Relaxed surfaces of Hf2Sc4Al3Tc3 (P-3m1)

Miller indices refer to the conventional cell with roughly a = 4.7 Å, c = 11.4 Å. A slab's termination, or an adsorbate's site, needn't be the most stable one. Unless it was free, the lattice is the bulk crystal's, which may come from another functional.

A (0001) slab (6 Al, 4 Hf, 8 Sc and 6 Tc atoms), relaxed in r2SCAN:
24
Lattice="4.6647 0 0 0 8.0796 0 0 0 26.4138" pbc="T T F"
Al 0 0.071 7.779
Sc 0 2.883 8.409
Sc 2.332 6.525 8.357
Tc 2.332 1.283 9.4
Tc 0 5.455 9.567
Hf 2.332 3.998 10.27
Hf 0 0.033 10.428
Al 2.332 6.686 11.241
Al 0 2.734 11.271
Sc 2.332 1.351 12.258
Sc 0 5.384 12.302
Tc 0 0.011 13.24
Tc 2.332 4.029 13.173
Sc 2.332 6.735 14.112
Sc 0 2.689 14.156
Al 2.332 1.306 15.143
Al 0 5.433 15.172
Hf 2.332 4.007 15.985
Hf 0 0.041 16.144
Tc 2.332 6.665 16.847
Tc 0 2.757 17.014
Sc 2.332 1.157 18.005
Sc 0 5.594 18.057
Al 2.332 3.968 18.635

A (0001) slab (3 Al, 2 Hf, 4 Sc and 3 Tc atoms), relaxed in r2SCAN with the first 4 atoms held:
12
Lattice="4.6647 0 0 -2.3324 4.0398 0 0 0 25.4543" pbc="T T F"
Al 0 2.693 11.318
Sc 2.332 1.347 12.251
Tc 0 0 13.207
Sc 0 2.693 14.163
Al 0 0 7.767
Sc 0 2.693 8.46
Tc 2.332 1.347 9.359
Hf 0 0 10.437
Al 2.332 1.347 15.128
Hf 0 0 16.138
Tc 0 2.693 16.847
Sc 2.332 1.347 17.981

A (10-11) slab (18 Al, 12 Hf, 24 Sc and 18 Tc atoms), relaxed in r2SCAN:
72
Lattice="9.3295 0 0 2.3324 12.1076 0 0 0 26.4249" pbc="T T F"
Al 6.993 0.745 7.745
Al 2.338 0.763 7.744
Tc 9.325 5.682 7.911
Sc 2.368 10.562 7.902
Sc 6.964 10.578 7.909
Hf 9.329 8.072 8.527
Hf 4.667 8.23 8.614
Sc 2.29 5.902 8.948
Tc 9.332 0.74 8.954
Tc 4.665 0.791 8.982
Sc 7.04 5.904 8.953
Sc 9.324 3.448 9.398
Al 9.335 10.817 9.514
Sc 4.673 3.402 9.553
Al 4.662 10.873 9.574
Tc 2.388 8.591 9.967
Tc 6.943 8.6 9.964
Hf 2.325 1.485 10.455
Hf 7.006 1.462 10.455
Al 9.332 6.07 10.523
Al 4.664 6.157 10.572
Sc 2.321 11.231 11.086
Sc 7.011 11.227 11.088
Tc 2.354 4.089 11.252
Tc 6.978 4.075 11.265
Sc 9.329 8.886 11.617
Sc 4.666 8.912 11.651
Al 4.665 1.813 11.963
Al 9.33 1.843 11.95
Hf 2.323 6.684 12.183
Hf 7.008 6.681 12.19
Tc 4.665 11.713 12.637
Tc 9.33 11.686 12.629
Sc 4.664 4.476 12.839
Sc 9.33 4.483 12.843
Al 2.318 9.415 13.211
Al 7.012 9.409 13.214
Sc 2.333 2.24 13.586
Sc 6.997 2.233 13.582
Tc 4.665 7.111 13.787
Tc 9.329 7.138 13.795
Hf 4.674 0.032 14.242
Hf 9.318 0.035 14.235
Al 2.332 4.903 14.462
Al 6.996 4.873 14.475
Sc 4.664 9.912 14.773
Sc 9.33 9.938 14.808
Tc 4.643 2.627 15.173
Tc 9.349 2.641 15.16
Sc 2.318 7.596 15.337
Sc 7.009 7.593 15.339
Al 2.333 0.559 15.853
Al 6.995 0.646 15.902
Hf 4.672 5.231 15.97
Hf 9.32 5.254 15.97
Tc 2.386 10.224 16.461
Tc 6.941 10.233 16.457
Sc 2.324 3.314 16.872
Al 4.667 7.95 16.851
Al 9.324 8.007 16.911
Sc 7.002 3.268 17.026
Tc 2.333 5.925 17.443
Sc 4.707 0.814 17.477
Sc 9.286 0.812 17.472
Tc 6.995 5.976 17.471
Hf 4.663 10.593 17.81
Hf 9.33 10.752 17.898
Tc 7.002 1.034 18.514
Sc 2.366 8.245 18.516
Sc 6.961 8.261 18.523
Al 4.659 5.953 18.681
Al 9.334 5.971 18.68

A (01-14) slab (15 Al, 10 Hf, 20 Sc and 15 Tc atoms), relaxed in r2SCAN:
60
Lattice="4.6647 0 0 0 19.7837 0 0 0 24.3761" pbc="T T F"
Sc 2.332 1.744 7.413
Sc 2.332 8.226 7.445
Sc 2.332 11.545 7.412
Sc 2.332 18.087 7.444
Al 0 13.263 7.545
Al 0 0.02 7.62
Hf 2.332 4.897 7.587
Al 0 6.523 7.567
Hf 2.332 14.89 7.585
Tc 0 3.372 7.777
Tc 0 9.83 7.779
Tc 0 16.487 7.798
Al 2.332 9.912 9.747
Tc 2.332 0.009 9.845
Tc 2.332 6.594 9.793
Hf 0 8.261 9.848
Sc 0 11.526 9.832
Tc 2.332 13.193 9.773
Sc 0 1.666 9.91
Al 2.332 3.256 9.868
Sc 0 4.914 9.918
Sc 0 14.882 9.9
Al 2.332 16.529 9.865
Hf 0 18.14 9.907
Sc 2.332 8.259 12.147
Tc 0 9.936 12.124
Hf 2.332 11.55 12.142
Al 0 0.022 12.219
Hf 2.332 1.649 12.234
Sc 2.332 4.94 12.229
Al 0 6.599 12.188
Al 0 13.177 12.157
Sc 2.332 14.827 12.178
Tc 0 16.491 12.188
Sc 2.332 18.155 12.198
Tc 0 3.263 12.252
Sc 0 1.673 14.544
Hf 0 4.938 14.528
Sc 0 8.285 14.458
Al 2.332 9.942 14.508
Sc 0 11.533 14.466
Tc 2.332 13.19 14.531
Hf 0 14.842 14.469
Al 2.332 16.453 14.511
Sc 0 18.1 14.476
Tc 2.332 0.005 14.603
Al 2.332 3.287 14.629
Tc 2.332 6.605 14.583
Tc 0 3.369 16.597
Tc 0 9.826 16.599
Tc 0 16.495 16.578
Al 0 6.675 16.809
Hf 2.332 8.302 16.789
Al 0 13.178 16.756
Hf 2.332 18.093 16.791
Al 0 19.719 16.831
Sc 2.332 4.973 16.931
Sc 2.332 14.895 16.932
Sc 2.332 1.654 16.964
Sc 2.332 11.455 16.963

A (11-20) slab (15 Al, 10 Hf, 20 Sc and 15 Tc atoms), relaxed in r2SCAN:
60
Lattice="8.0796 0 0 0 11.4138 0 0 0 24.3295" pbc="T T F"
Sc 2.721 0.989 7.409
Sc 5.445 4.671 7.412
Sc 2.634 6.743 7.412
Sc 5.358 10.425 7.409
Al 0 0 7.514
Hf 0.001 2.867 7.538
Hf 8.079 8.547 7.538
Al 2.653 3.862 7.579
Al 5.426 7.552 7.579
Tc 0 5.707 7.724
Tc 5.452 1.93 7.789
Tc 2.628 9.484 7.789
Tc 4.04 5.707 9.731
Al 4.04 0 9.755
Tc 1.336 1.952 9.796
Hf 4.055 2.855 9.849
Al 6.718 3.813 9.815
Al 1.361 7.601 9.815
Hf 4.024 8.559 9.849
Tc 6.743 9.462 9.796
Sc 6.723 0.961 9.866
Sc 1.324 4.775 9.879
Sc 6.756 6.639 9.879
Sc 1.357 10.452 9.866
Al 0 0 12.165
Sc 2.704 0.944 12.165
Tc 5.379 1.951 12.165
Hf 8.074 2.858 12.165
Al 2.697 3.788 12.165
Sc 5.37 4.766 12.165
Tc 0 5.707 12.165
Sc 2.71 6.648 12.165
Al 5.383 7.626 12.165
Hf 0.005 8.555 12.165
Tc 2.701 9.463 12.165
Sc 5.375 10.469 12.165
Sc 6.723 0.961 14.464
Tc 1.336 1.952 14.533
Hf 4.055 2.855 14.481
Al 6.718 3.813 14.514
Sc 1.324 4.775 14.451
Sc 6.756 6.639 14.451
Al 1.361 7.601 14.514
Hf 4.024 8.559 14.481
Tc 6.743 9.462 14.533
Sc 1.357 10.452 14.464
Al 4.04 0 14.574
Tc 4.04 5.707 14.598
Tc 5.452 1.93 16.54
Tc 2.628 9.484 16.54
Tc 0 5.707 16.605
Al 0 0 16.816
Hf 0.001 2.867 16.792
Al 2.653 3.862 16.751
Al 5.426 7.552 16.751
Hf 8.079 8.547 16.792
Sc 2.721 0.989 16.92
Sc 5.445 4.671 16.918
Sc 2.634 6.743 16.918
Sc 5.358 10.425 16.92

A (10-10) slab (9 Al, 6 Hf, 12 Sc and 9 Tc atoms), relaxed in r2SCAN:
36
Lattice="4.6647 0 0 0 11.4138 0 0 0 25.7728" pbc="T T F"
Sc 0 4.615 7.487
Sc 0 10.386 7.549
Al 0 7.489 7.578
Tc 0 2.025 7.909
Al 2.332 0.096 8.706
Tc 2.332 5.722 8.841
Hf 2.332 8.561 8.793
Hf 2.332 2.922 8.939
Tc 0 9.444 10.094
Sc 0 0.954 10.202
Al 0 3.773 10.189
Sc 0 6.589 10.183
Al 2.332 7.602 11.492
Sc 2.332 10.464 11.485
Tc 2.332 1.942 11.644
Sc 2.332 4.745 11.569
Al 0 0 12.886
Hf 0 2.87 12.92
Tc 0 5.707 12.886
Hf 0 8.544 12.853
Tc 2.332 9.472 14.129
Sc 2.332 6.669 14.204
Sc 2.332 0.95 14.287
Al 2.332 3.811 14.281
Sc 0 4.824 15.59
Al 0 7.64 15.584
Sc 0 10.46 15.571
Tc 0 1.969 15.679
Hf 2.332 8.492 16.834
Tc 2.332 5.692 16.931
Hf 2.332 2.852 16.979
Al 2.332 11.317 17.067
Tc 0 9.389 17.864
Sc 0 1.028 18.223
Al 0 3.924 18.195
Sc 0 6.799 18.286

A (01-11) slab (18 Al, 12 Hf, 24 Sc and 18 Tc atoms), relaxed in r2SCAN with the first 30 atoms held:
72
Lattice="9.3295 0 0 -2.3324 12.1076 0 0 0 26.4249" pbc="T T F"
Al 2.332 1.348 11.308
Al 6.997 1.348 11.308
Al 0 5.397 11.304
Al 4.665 5.397 11.304
Al 2.332 9.407 11.313
Al 6.997 9.407 11.313
Sc 0 2.702 12.258
Sc 4.665 2.702 12.258
Sc 2.332 6.725 12.262
Sc 6.997 6.725 12.262
Hf 0 10.758 12.263
Hf 4.665 10.758 12.263
Tc 2.332 4.071 13.202
Tc 6.997 4.071 13.202
Tc 0 8.076 13.212
Tc 4.665 8.076 13.212
Tc 2.332 12.081 13.223
Tc 6.997 12.081 13.223
Sc 2.332 1.342 14.167
Sc 6.997 1.342 14.167
Hf 0 5.393 14.162
Hf 4.665 5.393 14.162
Sc 2.332 9.426 14.163
Sc 6.997 9.426 14.163
Al 0 2.696 15.117
Al 4.665 2.696 15.117
Al 2.332 6.745 15.112
Al 6.997 6.745 15.112
Al 0 10.755 15.121
Al 4.665 10.755 15.121
Al 0.037 0.04 7.791
Al 0.057 7.808 7.823
Al 4.612 7.848 7.818
Sc 2.474 1.532 8.409
Sc 6.885 1.476 8.415
Sc -0.082 4.989 8.359
Sc 4.741 5.029 8.375
Hf 2.328 9.448 8.505
Hf 7.007 9.366 8.461
Tc 2.328 6.858 9.187
Tc 7.009 6.714 9.276
Tc -0.076 10.698 9.403
Tc 4.745 10.692 9.403
Tc 0.011 2.618 9.514
Tc 4.662 2.735 9.649
Hf 2.311 4.095 10.276
Hf 7.015 4.068 10.303
Sc 2.331 12.064 10.259
Sc -0.01 8.081 10.444
Sc 4.675 8.081 10.44
Sc 6.996 12.102 10.437
Sc 6.998 4.049 15.988
Sc -0.01 8.07 15.984
Sc 4.674 8.07 15.981
Hf 2.354 12.057 16.149
Hf 6.979 12.083 16.122
Sc 2.334 4.088 16.165
Tc 2.335 1.309 16.776
Tc 6.986 1.425 16.911
Tc -0.081 5.459 17.021
Tc 4.741 5.453 17.022
Tc 6.986 9.438 17.149
Tc 2.337 9.294 17.238
Hf 2.337 6.704 17.92
Sc 4.523 2.512 18.016
Sc 0.112 2.568 18.01
Hf 6.987 6.786 17.964
Sc -0.076 11.123 18.05
Sc 4.747 11.163 18.066
Al 6.96 4.004 18.633
Al 0.053 8.303 18.607
Al 4.608 8.343 18.601

A (01-12) slab (12 Al, 8 Hf, 16 Sc and 12 Tc atoms), relaxed in r2SCAN:
48
Lattice="4.6647 0 0 0 13.9841 0 0 0 29.2724" pbc="T T F"
Al 0 7.412 8.087
Hf 2.332 9.103 8.308
Tc 0 10.575 8.895
Sc 2.332 12.325 8.994
Sc 0 4.782 9.124
Tc 2.332 6.822 9.558
Al 0 -0.001 9.713
Sc 2.332 1.746 10.032
Sc 0 8.569 10.503
Al 2.332 10.223 10.876
Tc 0 3.133 10.988
Hf 2.332 4.67 11.253
Hf 0 11.696 11.393
Al 0 6.087 11.814
Tc 2.332 13.236 11.792
Sc 0 0.785 12.436
Sc 2.332 7.729 12.43
Al 2.332 2.319 12.862
Tc 0 9.336 13.062
Sc 0 3.881 13.599
Sc 2.332 10.931 13.565
Tc 2.332 5.486 14.047
Al 0 12.459 14.143
Hf 0 6.954 14.621
Hf 2.332 0.048 14.651
Al 2.332 8.527 15.129
Tc 0 1.516 15.226
Sc 2.332 3.121 15.673
Sc 0 10.055 15.708
Tc 2.332 11.65 16.21
Al 0 4.683 16.41
Sc 2.332 6.217 16.836
Sc 0 13.257 16.842
Al 2.332 0.915 17.459
Tc 0 7.75 17.48
Hf 2.332 9.29 17.879
Hf 0 2.333 18.02
Tc 2.332 3.869 18.284
Al 0 10.763 18.396
Sc 2.332 12.418 18.769
Sc 0 5.257 19.24
Al 2.332 7.003 19.559
Tc 0 0.18 19.715
Sc 2.332 2.22 20.148
Sc 0 8.661 20.278
Tc 2.332 10.411 20.377
Hf 0 11.883 20.964
Al 2.332 13.574 21.185

A (01-13) slab (24 Al, 16 Hf, 32 Sc and 24 Tc atoms), relaxed in r2SCAN:
96
Lattice="9.3295 0 0 -2.3324 16.6479 0 0 0 26.0787" pbc="T T F"
Sc 6.418 1.633 7.748
Al 9.051 0.381 7.806
Sc 2.551 1.432 7.902
Tc 8.91 2.918 8.302
Tc 4.379 3.385 8.3
Hf 2.057 4.68 8.266
Hf 7.086 4.754 8.277
Al 4.561 6.207 8.346
Al -0.055 6.611 8.454
Sc 2.37 8.117 8.469
Sc 6.86 8.115 8.49
Sc 2.323 11.472 8.914
Sc 7.037 11.463 8.932
Tc 4.618 9.726 9.026
Tc -0.027 9.63 9.062
Al 0.041 13.219 9.312
Al 4.671 13.163 9.271
Hf 2.38 14.884 9.584
Hf 7.021 14.783 9.658
Tc 4.718 16.433 9.863
Tc 0.004 16.328 10.001
Sc 4.658 1.263 10.217
Sc 0.087 1.298 10.348
Al 7.07 2.79 10.314
Al 2.43 2.894 10.411
Sc -0.035 4.499 10.594
Sc 4.703 4.502 10.591
Tc 2.299 6.143 10.589
Tc 6.992 6.201 10.634
Hf 4.659 7.806 10.836
Hf 0.004 7.843 10.95
Al 2.348 9.482 10.937
Al 7.003 9.476 10.974
Sc 0.003 11.107 11.287
Sc 4.661 11.111 11.265
Tc 2.347 12.818 11.492
Tc 6.993 12.786 11.549
Sc 4.663 14.462 11.817
Sc 0.017 14.422 11.886
Al 2.332 15.994 12.248
Al 7.016 15.953 12.339
Hf 7.01 0.984 12.527
Hf 2.348 0.982 12.566
Tc 4.658 2.564 12.697
Tc 0.006 2.593 12.775
Sc 2.332 4.249 12.934
Sc 7 4.22 12.894
Al 4.682 5.894 13.017
Al -0.018 5.869 13.062
Sc 2.333 7.515 13.145
Sc 6.994 7.543 13.185
Tc 4.659 9.17 13.304
Tc 0.007 9.2 13.381
Hf 2.316 10.782 13.513
Hf 6.984 10.779 13.552
Al 4.646 12.458 13.74
Al 0 12.417 13.83
Sc 2.316 13.99 14.193
Sc 6.999 13.949 14.262
Tc 4.669 15.625 14.529
Tc -0.014 15.593 14.586
Sc 0.004 0.652 14.814
Sc 4.661 0.656 14.792
Al 2.317 2.282 15.142
Al 6.991 2.287 15.105
Hf 4.661 3.921 15.129
Hf 0.005 3.958 15.243
Tc 7.002 5.563 15.445
Tc 2.366 5.62 15.489
Sc -0.038 7.262 15.487
Sc 4.699 7.264 15.485
Al 2.235 8.869 15.668
Sc 4.578 10.465 15.731
Al 6.924 8.974 15.765
Sc 0.007 10.501 15.862
Tc 2.328 12.083 16.078
Tc 6.944 11.979 16.216
Hf 4.641 13.628 16.421
Hf -0.047 13.528 16.494
Al 2.291 15.193 16.767
Al 6.991 15.249 16.808
Tc 4.691 2.133 17.016
Sc 6.957 0.3 17.147
Tc 0.047 2.037 17.053
Sc 2.342 0.291 17.164
Sc 2.295 3.647 17.61
Sc 7.134 3.648 17.589
Al 4.72 5.153 17.625
Al 0.103 5.557 17.733
Hf 6.908 7.01 17.802
Hf 2.607 7.084 17.812
Tc 0.285 8.379 17.779
Tc 5.084 8.845 17.777
Sc 2.114 10.331 18.176
Sc 7.576 10.131 18.331
Al 4.943 11.382 18.272

A (11-21) slab (15 Al, 10 Hf, 20 Sc and 15 Tc atoms), relaxed in r2SCAN with the first 22 atoms held:
60
Lattice="8.0796 0 0 4.0398 11.6497 0 0 0 26.2336" pbc="T T F"
Sc 6.733 6.061 11.119
Al 9.426 6.975 11.306
Hf 4.04 7.912 11.497
Tc 6.733 8.82 11.683
Sc 9.426 9.776 11.878
Al 4.04 10.716 12.07
Sc 2.693 0.006 12.262
Tc 5.386 0.962 12.458
Hf 8.08 1.87 12.643
Al 2.693 2.807 12.835
Sc 5.386 3.721 13.021
Tc 8.08 4.657 13.213
Sc 2.693 5.594 13.404
Al 5.386 6.508 13.591
Hf 8.08 7.445 13.783
Tc 10.773 8.353 13.968
Sc 5.386 9.309 14.163
Al 8.08 10.249 14.355
Sc 10.773 11.189 14.548
Tc 1.347 0.495 14.743
Hf 4.04 1.403 14.928
Al 6.733 2.34 15.12
Sc 3.113 1.161 7.653
Al 9.631 10.825 7.728
Tc 5.517 1.74 8.219
Hf 8.11 2.714 8.184
Al 2.547 3.871 8.331
Sc 5.403 4.543 8.303
Sc 2.628 6.681 8.74
Tc 8.012 5.375 8.801
Al 5.444 7.378 9.018
Hf 8.103 8.444 9.246
Sc 5.283 10.266 9.445
Tc 10.629 9.267 9.526
Al 8.055 11.242 9.852
Sc 6.808 0.481 10.025
Tc 1.464 1.412 10.094
Hf 4.08 2.383 10.386
Al 6.722 3.335 10.513
Sc 9.39 4.202 10.778
Tc 4.016 5.174 10.798
Sc 1.338 3.281 15.277
Tc 4.053 4.16 15.538
Sc 6.762 5.1 15.646
Al 9.465 6.056 15.894
Hf 4.006 6.961 16.042
Tc 6.688 7.864 16.325
Sc 9.353 8.85 16.534
Al 3.946 9.806 16.685
Tc 5.494 0.176 16.827
Sc 6.718 10.723 16.83
Hf 8.073 0.937 17.177
Al 2.652 1.891 17.369
Sc 5.455 2.71 17.641
Tc 8.088 3.761 17.566
Sc 2.669 4.675 18.035
Al 5.458 5.527 18.114
Tc 2.547 7.233 18.154
Hf 8.093 6.435 18.265
Sc 5.345 8.285 18.583

A (0001) slab (12 Al, 8 Hf, 16 Sc and 12 Tc atoms), relaxed in r2SCAN with the first 16 atoms held:
48
Lattice="8.0796 0 0 0 9.3295 0 0 0 25.4543" pbc="T T F"
Al 5.386 0 11.318
Al 1.347 2.332 11.318
Al 5.386 4.665 11.318
Al 1.347 6.997 11.318
Sc 2.693 0 12.251
Sc 6.733 2.332 12.251
Sc 2.693 4.665 12.251
Sc 6.733 6.997 12.251
Tc 0 0 13.207
Tc 4.04 2.332 13.207
Tc 0 4.665 13.207
Tc 4.04 6.997 13.207
Sc 5.386 0 14.163
Sc 1.347 2.332 14.163
Sc 5.386 4.665 14.163
Sc 1.347 6.997 14.163
Sc 2.224 5.138 7.32
Sc 6.269 6.53 7.311
Al 7.406 3.782 7.433
Al 3.373 7.886 7.432
Sc 5.561 0.281 8.462
Sc 1.513 2.054 8.463
Al 5.101 4.265 8.617
Al 1.06 7.41 8.615
Tc 6.8 2.374 9.558
Tc 2.699 4.535 9.6
Tc 6.74 7.123 9.598
Tc 2.762 9.291 9.557
Hf 8.048 4.664 10.172
Hf 4.009 6.996 10.169
Hf 0.016 0.041 10.392
Hf 4.055 2.293 10.39
Al 2.695 0.003 15.119
Al 6.734 2.329 15.12
Al 2.687 4.669 15.115
Al 6.726 6.993 15.116
Hf 4.039 2.337 16.117
Hf 8.078 4.662 16.106
Hf 4.038 7 16.107
Hf 0 9.325 16.117
Tc 5.383 0.002 16.843
Tc 1.343 2.33 16.843
Tc 5.387 4.659 16.845
Tc 1.348 7.002 16.845
Sc 2.675 0.032 17.971
Sc 6.714 2.3 17.971
Sc 2.704 4.665 17.966
Sc 6.744 6.997 17.966
